Relaxed point defects in GaSiO3 (I41/a)

Each is one defect in a periodic cell, named by the atoms that it adds and removes. Nearby atoms may have rearranged, and its site needn't be the most stable one. Unless it was free, the lattice is the bulk crystal's, which may come from another functional.

One Si vacancy (Ga16O48Si15), relaxed in r2SCAN:
79
Lattice="6.8148 6.8148 -6.778 13.6296 13.6296 0 0 -13.6296 13.556" pbc="T T T"
O 10.132 8.88 -4.752
O 4.941 4.703 -3.792
O 14.277 12.869 -3.638
Si 5.303 4.827 -2.193
O 6.925 4.901 -2.071
Si 12.891 8.254 -2.102
Si 14.339 12.191 -2.055
O 15.135 10.782 -1.802
O 12.753 11.998 -1.808
O 9.418 5.568 -1.622
O 4.793 3.438 -1.479
O 11.99 9.472 -1.53
Ga 16.114 14.671 -1.462
O 17.892 14.451 -1.449
Si 5.392 1.926 -1.181
Si 11.6 11.001 -1.21
O 8.606 3.073 -1.123
Si 8.196 4.667 -1.074
O 15.026 13.294 -1.131
O 5.905 1.797 0.377
O 7.747 5.123 0.409
O 11.684 11.102 0.424
O 15.873 9.278 0.484
Si 11.717 4.228 1.113
O 12.957 5.198 1.448
O 10.323 4.838 1.575
Ga 8.842 5.869 1.633
O 9.425 7.587 1.633
Ga 7.793 2.161 1.662
O 15.086 6.701 1.722
Ga 4.867 1.213 1.815
Ga 16.375 7.924 1.816
Ga 12.386 9.778 1.8
Ga 15.093 10.621 1.871
O 4.61 -0.556 2.048
Si 5.424 -1.904 2.215
O 7.062 -1.717 2.302
O 6.189 1.648 3.049
O 15.738 9.047 3.202
O 4.98 -2.551 3.687
O 14.276 5.05 3.738
O 13.458 8.548 4.578
Si 15.084 8.619 4.665
Ga 5.385 -4.126 4.754
O 10.155 2.045 4.881
Ga 11.61 1.008 4.958
Ga 4.374 -1.375 5.056
O 5.408 0.05 5.08
Ga 15.386 5.428 5.092
O 15.663 7.236 5.232
Ga 8.843 -2.641 5.293
O 11.344 -0.762 5.274
O 7.574 1.504 5.29
Si 8.81 2.505 5.608
O 13.07 1.746 5.84
O 4.938 -2.823 6.205
O 14.526 4.467 6.65
Ga 13.234 2.995 7.065
O 5.363 -6.515 7.738
O 11.88 3.843 7.846
Si 8.829 -4.235 8.061
Si 15.179 4.826 8.143
O 2.601 -7.613 8.157
Ga 4.398 -7.91 8.289
O 8.553 -2.673 8.295
O 7.54 -5.132 8.445
O 5.125 -4.036 8.542
O 13.869 1.919 8.625
O 15.96 3.452 8.556
Si 5.968 -5.4 8.71
O 11.278 0.568 8.79
Si 7.611 -1.5 8.93
Si 15.479 2 9.086
Ga 12.822 0.684 9.642
O 5.913 -5.891 10.251
O 15.502 2.053 10.686
Ga 7.841 -5.459 11.302
O 10.17 -2.206 11.815
O 2.151 -11.142 13.211
